Relaxed structures from a DFT study of iPrOH adsorbed on amorphous SiO2 with 4.1 Si-CH3 per nm²

They can include metastable forms and reference structures, such as a clean host or a free molecule. Learned potentials proposed many of the starting structures, and made any amorphous part.

A slab (C9H32O55Si29), relaxed in r2SCAN+rVV10 with the first 34 atoms held:
125
Lattice="12.0481 0 0 -0.1842 12.0409 0 0 0 32" pbc="T T F"
H 6.495 8.504 5
H 1.397 2.37 5.221
H 5.891 4.253 5.189
H 11.44 11.547 5.236
O 0.269 11.591 5.618
O 0.771 2.226 5.933
O 8.161 3.645 6.092
H 10.633 4.226 6.212
Si 6.606 3.958 6.436
Si 6.571 8.685 6.449
Si 0.771 0.764 6.654
O 7.192 10.182 6.744
H 2.94 4.14 6.884
Si 9.444 3.98 7.027
O 5.941 2.668 7.147
O 7.549 7.546 7.092
O 5.076 8.57 7.086
O 2.237 0.405 7.21
O 6.488 5.182 7.481
O 9.145 0.083 7.704
O 11.695 0.874 7.784
O 9.067 5.368 7.81
O 3.884 10.753 7.875
O 9.703 2.679 7.951
Si 7.654 6.183 7.968
Si 7.948 10.878 8
Si 3.326 0.06 8.346
Si 10.2 1.178 8.301
Si 4.285 9.267 8.312
O 8.806 9.659 8.647
O 2.967 8.441 8.835
O 6.863 11.426 9.101
O 5.329 9.28 9.562
O 2.308 11.819 9.685
Si 2.997 4.304 8.336
O 2.981 5.896 8.487
O 4.468 1.165 8.66
Si 5.358 2.518 8.666
O 4.366 3.744 8.988
O 1.781 3.618 9.169
O 7.329 6.457 9.525
Si 2.849 7.033 9.598
O 6.512 2.624 9.816
O 10.338 1.085 9.9
Si 9.222 9.483 10.204
O 1.423 6.823 10.347
O 10.703 10.045 10.435
O 11.714 3.265 10.587
O 4.148 7.031 10.583
Si 1.282 3.338 10.687
O 9.044 7.972 10.715
Si 7.106 11.456 10.711
O 9.023 3.141 10.818
Si 10.442 2.329 10.935
Si 4.985 8.398 10.918
Si 7.577 2.407 11.023
Si 7.704 7.085 10.964
Si 2.026 0.319 11.13
O 7.932 0.84 11.053
O 8.203 10.354 11.093
O 1.989 1.958 11.226
O 0.336 11.865 11.35
O 6.427 7.963 11.512
O 1.662 4.597 11.676
Si 11.462 10.61 11.742
O 5.885 11.233 11.745
Si 1.174 6.16 11.813
O 3.975 9.252 11.852
O 8.058 5.982 12.065
O 0.355 9.369 12.177
O 2.793 11.665 12.247
O 10.738 1.765 12.407
O 11.724 6.201 12.447
O 7.054 2.72 12.53
O 1.954 7.202 12.809
Si 3.385 10.309 12.935
O 10.419 11.187 12.859
H 4.36 3.452 13.025
H 10.397 4.331 13.149
H 8.929 3.446 13.288
Si 1.165 8.557 13.321
Si 5.994 11.204 13.408
Si 10.313 0.644 13.499
Si 8.556 5.839 13.623
C 9.485 4.247 13.74
H 7.083 9.079 13.725
H 8.309 10.335 13.697
O 8.751 0.953 13.829
O 4.441 3.979 13.827
O 6.2 0.687 13.928
Si 7.352 1.815 13.896
O 2.27 9.585 13.868
O 4.564 10.674 13.948
Si 11.306 6.666 13.996
O 9.715 6.967 13.98
C 7.309 10.097 14.048
H 3.029 1.68 14.063
H 2.396 4.092 14.106
H 6.275 5.447 14.428
O 0.044 8.062 14.371
C 3.288 3.749 14.647
H 6.757 7.13 14.642
C 7.101 6.096 14.724
H 0.341 0.661 14.788
H 9.76 3.971 14.755
H -0.069 4.427 14.89
C 11.331 0.806 15.02
C 3.135 2.274 14.974
H 7.296 10.119 15.14
C 11.921 5.451 15.254
H 6.244 3.326 15.409
H 11.213 1.791 15.477
H 4.011 1.905 15.512
C 7.169 2.751 15.464
H 2.25 2.109 15.594
H 3.579 5.656 15.607
H 0.875 5.764 15.552
H 7.983 3.419 15.724
H 11.047 0.052 15.757
H 7.34 5.91 15.773
C 3.478 4.604 15.882
H 11.298 5.461 16.151
H 7.062 2.01 16.261
H 4.381 4.301 16.417
H 2.63 4.495 16.559

A slab (C9H32O55Si29), relaxed in r2SCAN+rVV10 with the first 34 atoms held:
125
Lattice="12.0481 0 0 -0.1842 12.0409 0 0 0 32" pbc="T T F"
H 6.495 8.504 5
H 1.397 2.37 5.221
H 5.891 4.253 5.189
H 11.44 11.547 5.236
O 0.269 11.591 5.618
O 0.771 2.226 5.933
O 8.161 3.645 6.092
H 10.633 4.226 6.212
Si 6.606 3.958 6.436
Si 6.571 8.685 6.449
Si 0.771 0.764 6.654
O 7.192 10.182 6.744
H 2.94 4.14 6.884
Si 9.444 3.98 7.027
O 5.941 2.668 7.147
O 7.549 7.546 7.092
O 5.076 8.57 7.086
O 2.237 0.405 7.21
O 6.488 5.182 7.481
O 9.145 0.083 7.704
O 11.695 0.874 7.784
O 9.067 5.368 7.81
O 3.884 10.753 7.875
O 9.703 2.679 7.951
Si 7.654 6.183 7.968
Si 7.948 10.878 8
Si 3.326 0.06 8.346
Si 10.2 1.178 8.301
Si 4.285 9.267 8.312
O 8.806 9.659 8.647
O 2.967 8.441 8.835
O 6.863 11.426 9.101
O 5.329 9.28 9.562
O 2.308 11.819 9.685
Si 3.001 4.318 8.33
O 3.017 5.912 8.471
O 4.471 1.163 8.658
Si 5.356 2.518 8.666
O 4.357 3.738 8.988
O 1.764 3.678 9.165
O 7.328 6.461 9.525
Si 2.858 7.031 9.596
O 6.509 2.631 9.817
O 10.333 1.086 9.901
Si 9.227 9.489 10.204
O 1.432 6.789 10.34
O 10.707 10.051 10.432
O 11.704 3.275 10.576
O 4.148 7.034 10.591
Si 1.272 3.344 10.669
O 9.045 7.977 10.716
Si 7.106 11.457 10.711
O 9.018 3.143 10.819
Si 10.439 2.33 10.935
Si 4.985 8.404 10.92
Si 7.571 2.412 11.026
Si 7.706 7.091 10.961
Si 2.03 0.331 11.129
O 7.92 0.845 11.058
O 8.208 10.361 11.093
O 1.989 1.967 11.171
O 0.341 11.874 11.348
O 6.428 7.964 11.515
O 1.648 4.581 11.709
Si 11.47 10.618 11.738
O 5.889 11.223 11.748
Si 1.169 6.158 11.817
O 3.974 9.258 11.85
O 8.059 5.981 12.058
O 0.365 9.37 12.159
O 2.801 11.678 12.245
O 10.742 1.77 12.405
O 7.06 2.726 12.542
O 11.723 6.204 12.455
O 1.954 7.205 12.803
Si 3.385 10.32 12.93
O 10.432 11.19 12.861
H 10.425 4.33 13.158
H 8.955 3.445 13.285
Si 1.166 8.565 13.313
H 1.862 3.415 13.445
Si 5.999 11.196 13.41
Si 10.338 0.649 13.507
Si 8.572 5.837 13.61
C 9.506 4.25 13.739
H 7.095 9.072 13.728
H 8.314 10.335 13.705
O 8.766 0.949 13.825
O 6.214 0.679 13.932
Si 7.37 1.801 13.89
O 2.271 9.592 13.861
O 4.566 10.671 13.948
H 3.944 2.695 13.953
Si 11.304 6.677 14.006
O 9.71 6.98 13.971
C 7.314 10.09 14.052
O 1.885 2.773 14.165
H 6.311 5.375 14.433
O 0.043 8.076 14.361
H 6.711 7.083 14.588
C 3.194 2.836 14.746
H 3.298 5.002 14.691
C 7.105 6.072 14.708
H 0.358 0.769 14.791
H 9.775 3.976 14.756
H 0.016 4.467 14.923
C 11.342 0.815 15.03
H 7.298 10.112 15.145
H 3.146 0.733 15.207
C 11.889 5.478 15.289
C 3.402 4.187 15.413
H 11.165 1.776 15.519
C 7.188 2.728 15.467
H 6.192 3.171 15.511
H 11.106 0.017 15.737
C 3.289 1.684 15.722
H 7.917 3.507 15.657
H 0.785 5.853 15.688
H 7.344 5.929 15.763
H 4.393 4.265 15.865
H 11.186 5.424 16.123
H 4.268 1.662 16.202
H 2.659 4.326 16.201
H 7.251 1.992 16.272
H 2.522 1.786 16.494

A slab (C9H32O55Si29), relaxed in r2SCAN+rVV10 with the first 34 atoms held:
125
Lattice="12.0481 0 0 -0.1842 12.0409 0 0 0 32" pbc="T T F"
H 6.495 8.504 5
H 1.397 2.37 5.221
H 5.891 4.253 5.189
H 11.44 11.547 5.236
O 0.269 11.591 5.618
O 0.771 2.226 5.933
O 8.161 3.645 6.092
H 10.633 4.226 6.212
Si 6.606 3.958 6.436
Si 6.571 8.685 6.449
Si 0.771 0.764 6.654
O 7.192 10.182 6.744
H 2.94 4.14 6.884
Si 9.444 3.98 7.027
O 5.941 2.668 7.147
O 7.549 7.546 7.092
O 5.076 8.57 7.086
O 2.237 0.405 7.21
O 6.488 5.182 7.481
O 9.145 0.083 7.704
O 11.695 0.874 7.784
O 9.067 5.368 7.81
O 3.884 10.753 7.875
O 9.703 2.679 7.951
Si 7.654 6.183 7.968
Si 7.948 10.878 8
Si 3.326 0.06 8.346
Si 10.2 1.178 8.301
Si 4.285 9.267 8.312
O 8.806 9.659 8.647
O 2.967 8.441 8.835
O 6.863 11.426 9.101
O 5.329 9.28 9.562
O 2.308 11.819 9.685
Si 2.998 4.304 8.336
O 2.985 5.898 8.485
O 4.468 1.166 8.661
Si 5.358 2.518 8.666
O 4.368 3.745 8.987
O 1.783 3.621 9.172
O 7.328 6.457 9.525
Si 2.851 7.032 9.598
O 6.512 2.623 9.818
O 10.337 1.083 9.9
Si 9.223 9.482 10.204
O 1.425 6.819 10.346
O 10.704 10.043 10.434
O 11.715 3.263 10.585
O 4.149 7.031 10.583
Si 1.283 3.338 10.688
O 9.044 7.971 10.715
Si 7.107 11.455 10.711
O 9.023 3.14 10.818
Si 10.443 2.327 10.935
Si 4.985 8.398 10.918
Si 7.578 2.406 11.025
Si 7.704 7.085 10.963
Si 2.026 0.319 11.13
O 7.931 0.839 11.054
O 8.203 10.354 11.093
O 1.99 1.958 11.227
O 0.336 11.864 11.349
O 6.428 7.963 11.513
O 1.659 4.595 11.681
Si 11.463 10.608 11.741
O 5.886 11.232 11.747
Si 1.174 6.158 11.813
O 3.975 9.252 11.852
O 8.059 5.98 12.062
O 0.356 9.366 12.175
O 2.793 11.664 12.248
O 10.74 1.763 12.406
O 11.722 6.204 12.441
O 7.056 2.718 12.534
O 1.953 7.201 12.809
Si 3.384 10.307 12.935
O 10.421 11.184 12.86
H 4.378 3.303 13.059
H 10.401 4.33 13.138
H 8.939 3.437 13.288
Si 1.164 8.555 13.321
Si 5.994 11.202 13.41
Si 10.317 0.641 13.498
Si 8.556 5.832 13.619
C 9.492 4.244 13.734
H 7.078 9.075 13.736
H 8.307 10.328 13.7
O 8.754 0.948 13.827
O 4.435 3.865 13.839
O 6.203 0.685 13.931
Si 7.356 1.811 13.898
O 2.269 9.584 13.867
O 4.562 10.673 13.948
Si 11.305 6.664 13.993
O 9.712 6.962 13.981
H 3.087 1.533 14.144
H 2.386 3.926 14.11
C 7.307 10.094 14.052
H 6.285 5.399 14.428
O 0.042 8.059 14.37
H 6.726 7.096 14.618
C 3.287 3.626 14.663
H 9.774 3.972 14.749
C 7.096 6.072 14.716
H 0.347 0.663 14.782
H -0.054 4.423 14.865
C 11.338 0.809 15.017
C 3.178 2.158 15.035
H 7.296 10.122 15.145
C 11.926 5.442 15.242
H 11.221 1.796 15.469
C 7.189 2.737 15.474
H 6.24 3.274 15.454
H 0.876 5.761 15.545
H 4.066 1.832 15.58
H 3.53 5.567 15.569
H 2.3 1.986 15.663
H 7.983 3.438 15.707
H 11.057 0.059 15.758
H 7.335 5.906 15.768
C 3.451 4.521 15.873
H 11.3 5.436 16.137
H 7.142 1.991 16.272
H 4.358 4.253 16.421
H 2.602 4.413 16.549

A slab (C9H32O55Si29), relaxed in r2SCAN+rVV10 with the first 34 atoms held:
125
Lattice="12.0481 0 0 -0.1842 12.0409 0 0 0 32" pbc="T T F"
H 6.495 8.504 5
H 1.397 2.37 5.221
H 5.891 4.253 5.189
H 11.44 11.547 5.236
O 0.269 11.591 5.618
O 0.771 2.226 5.933
O 8.161 3.645 6.092
H 10.633 4.226 6.212
Si 6.606 3.958 6.436
Si 6.571 8.685 6.449
Si 0.771 0.764 6.654
O 7.192 10.182 6.744
H 2.94 4.14 6.884
Si 9.444 3.98 7.027
O 5.941 2.668 7.147
O 7.549 7.546 7.092
O 5.076 8.57 7.086
O 2.237 0.405 7.21
O 6.488 5.182 7.481
O 9.145 0.083 7.704
O 11.695 0.874 7.784
O 9.067 5.368 7.81
O 3.884 10.753 7.875
O 9.703 2.679 7.951
Si 7.654 6.183 7.968
Si 7.948 10.878 8
Si 3.326 0.06 8.346
Si 10.2 1.178 8.301
Si 4.285 9.267 8.312
O 8.806 9.659 8.647
O 2.967 8.441 8.835
O 6.863 11.426 9.101
O 5.329 9.28 9.562
O 2.308 11.819 9.685
Si 2.998 4.306 8.335
O 2.998 5.9 8.479
O 4.471 1.163 8.659
Si 5.357 2.517 8.667
O 4.364 3.741 8.987
O 1.775 3.636 9.167
O 7.331 6.452 9.527
Si 2.851 7.03 9.593
O 6.512 2.622 9.817
O 10.334 1.085 9.9
Si 9.22 9.485 10.205
O 1.422 6.816 10.333
O 10.698 10.048 10.443
O 11.707 3.271 10.583
O 4.146 7.033 10.586
Si 1.278 3.341 10.683
O 9.047 7.972 10.714
Si 7.104 11.458 10.711
O 9.019 3.14 10.823
Si 10.441 2.329 10.936
Si 4.99 8.395 10.917
Si 7.574 2.406 11.026
Si 7.711 7.083 10.963
Si 2.019 0.322 11.127
O 7.931 0.839 11.058
O 8.192 10.348 11.095
O 1.974 1.956 11.204
O 0.332 11.861 11.349
O 6.431 7.954 11.512
O 1.654 4.596 11.679
Si 1.169 6.158 11.801
Si 11.459 10.61 11.751
O 5.882 11.247 11.751
O 4.001 9.252 11.869
O 8.072 5.985 12.069
O 0.346 9.364 12.188
O 2.79 11.658 12.232
O 10.738 1.764 12.408
O 11.717 6.212 12.428
O 7.054 2.715 12.539
O 1.953 7.2 12.794
Si 3.375 10.309 12.927
O 10.418 11.187 12.869
H 10.402 4.32 13.129
H 8.943 3.426 13.291
Si 1.165 8.549 13.323
Si 5.988 11.209 13.41
Si 10.329 0.647 13.511
H 3.985 2.298 13.61
Si 8.577 5.827 13.621
C 9.498 4.233 13.733
H 7.06 9.072 13.699
H 8.289 10.326 13.717
O 8.758 0.95 13.836
Si 7.365 1.81 13.899
H 2.316 2.775 13.945
O 2.276 9.573 13.863
O 6.209 0.684 13.958
Si 11.33 6.644 13.995
O 9.735 6.941 14.008
C 7.283 10.081 14.048
O 4.538 10.716 13.952
C 3.332 2.773 14.346
H 6.293 5.431 14.422
O 0.058 8.04 14.381
H 3.652 3.813 14.467
H 6.765 7.116 14.626
H 9.791 3.964 14.745
C 7.115 6.085 14.719
H 0.355 0.704 14.836
H -0.024 4.382 14.799
H 3.661 0.197 15.046
C 11.335 0.824 15.034
H 7.255 10.081 15.14
C -0.058 5.395 15.196
O 2.952 0.669 15.5
H 11.181 1.806 15.488
C 7.18 2.759 15.463
H 6.222 3.28 15.466
H 0.962 5.688 15.453
C 3.366 2.027 15.67
H 7.961 3.48 15.678
H 11.054 0.068 15.77
H 7.342 5.906 15.77
H 4.391 2.036 16.067
H 11.415 5.38 16.125
H 7.155 2.028 16.276
H 1.41 2.62 16.327
C 2.438 2.643 16.695
H 2.71 3.682 16.889
H 2.477 2.088 17.633
